Relaxed surfaces of HfGe2 (Fddd)

Miller indices refer to the conventional cell with roughly a = 8.9 Å, b = 5.2 Å, c = 9.2 Å. A slab's termination, or an adsorbate's site, needn't be the most stable one. Unless it was free, the lattice is the bulk crystal's, which may come from another functional.

A (111) slab (16 Ge and 8 Hf atoms), relaxed in r2SCAN:
24
Lattice="5.163 0 0 -1.3178 5.0656 0 0 0 30.8404" pbc="T T F"
Ge 3.94 2.444 7.902
Ge 2.461 0.399 8.409
Hf 1.292 2.872 8.927
Hf 3.823 5.064 9.787
Ge 3.805 2.357 10.404
Ge 1.22 4.411 11.173
Ge 1.333 1.698 11.509
Ge 3.93 3.776 12.574
Hf 3.868 1.026 12.893
Hf 1.325 3.06 13.902
Ge 1.302 0.356 14.291
Ge 3.867 2.391 15.267
Ge 2.668 4.772 15.573
Ge 1.387 1.741 16.55
Hf 0.047 4.102 16.939
Hf 3.985 1.071 17.947
Ge 2.605 3.386 18.266
Ge 1.357 0.399 19.331
Ge 0.152 2.752 19.668
Ge 2.729 4.806 20.436
Hf 2.712 2.098 21.054
Hf 0.08 4.29 21.914
Ge 0.228 1.698 22.432
Ge 2.595 4.718 22.939

A (311) slab (20 Ge and 10 Hf atoms), relaxed in r2SCAN:
30
Lattice="5.2342 0 0 -1.3346 8.1166 0 0 0 25.6333" pbc="T T F"
Ge 1.309 1.157 7.522
Ge 3.853 6.537 7.515
Hf 2.613 3.841 7.736
Ge -0.008 4.407 7.79
Ge 3.885 1.462 8.14
Hf 1.258 6.933 8.254
Ge 1.285 2.632 9.884
Hf 3.891 8.099 10.023
Ge 2.661 5.454 10.067
Hf 3.924 3.094 10.619
Ge 0.007 5.77 10.573
Ge 2.605 0.461 10.677
Ge -0.008 1.642 12.537
Hf 1.303 4.327 12.47
Ge 2.593 7.023 12.476
Ge 2.625 2.027 13.096
Ge 3.924 4.763 13.157
Hf -0.021 7.459 13.164
Hf 3.928 0.575 15.014
Ge 0.012 3.208 14.957
Ge 1.276 6.016 15.06
Hf 2.626 3.687 15.61
Ge 3.856 6.331 15.567
Ge 1.332 1.037 15.749
Hf 0.024 4.853 17.379
Ge 3.966 2.207 17.494
Ge 1.291 7.378 17.843
Hf 3.904 7.944 17.897
Ge 1.309 2.512 18.111
Ge 2.664 5.248 18.118

A (001) slab (12 Ge and 6 Hf atoms), relaxed in r2SCAN:
18
Lattice="5.163 0 0 -2.5274 4.5021 0 0 0 26.3449" pbc="T T F"
Ge 2.558 1.691 7.457
Ge 0.078 2.811 7.457
Hf 0 0 7.604
Hf 2.581 0 9.698
Ge -0.005 1.563 9.768
Ge 2.641 2.94 9.768
Ge 3.923 0.7 12.034
Ge -1.287 3.802 12.034
Hf 1.318 2.251 12.062
Ge 1.341 0.7 14.311
Hf -1.264 2.251 14.282
Ge 1.294 3.802 14.311
Hf 0 0 16.647
Ge 2.576 1.563 16.577
Ge 0.059 2.94 16.577
Hf 2.581 0 18.741
Ge -0.024 1.691 18.887
Ge 2.659 2.811 18.887

A (101) slab (20 Ge and 10 Hf atoms), relaxed in r2SCAN:
30
Lattice="5.2168 0 0 0 6.3597 0 0 0 29.7674" pbc="T T F"
Ge 2.566 0.685 7.558
Ge 1.346 3.864 7.558
Hf 3.91 3.042 8.577
Hf 0.002 6.222 8.577
Ge 1.314 2.061 9.455
Ge 2.599 5.241 9.455
Ge 3.908 0.968 10.666
Ge 0.005 4.148 10.666
Hf 2.599 3.135 11.688
Hf 1.313 6.315 11.688
Ge 5.206 2.085 12.742
Ge 3.924 5.265 12.742
Ge 2.603 1.006 13.853
Ge 1.31 4.185 13.853
Hf 5.211 0 14.884
Hf 3.918 3.18 14.884
Ge 1.31 2.174 15.914
Ge 2.603 5.354 15.914
Ge 3.924 1.095 17.026
Ge 5.206 4.275 17.026
Hf 1.313 0.045 18.08
Hf 2.599 3.225 18.08
Ge 0.005 2.212 19.102
Ge 3.908 5.391 19.102
Ge 2.599 1.118 20.313
Ge 1.314 4.298 20.313
Hf 0.002 0.138 21.19
Hf 3.91 3.318 21.19
Ge 1.346 2.495 22.21
Ge 2.566 5.675 22.21
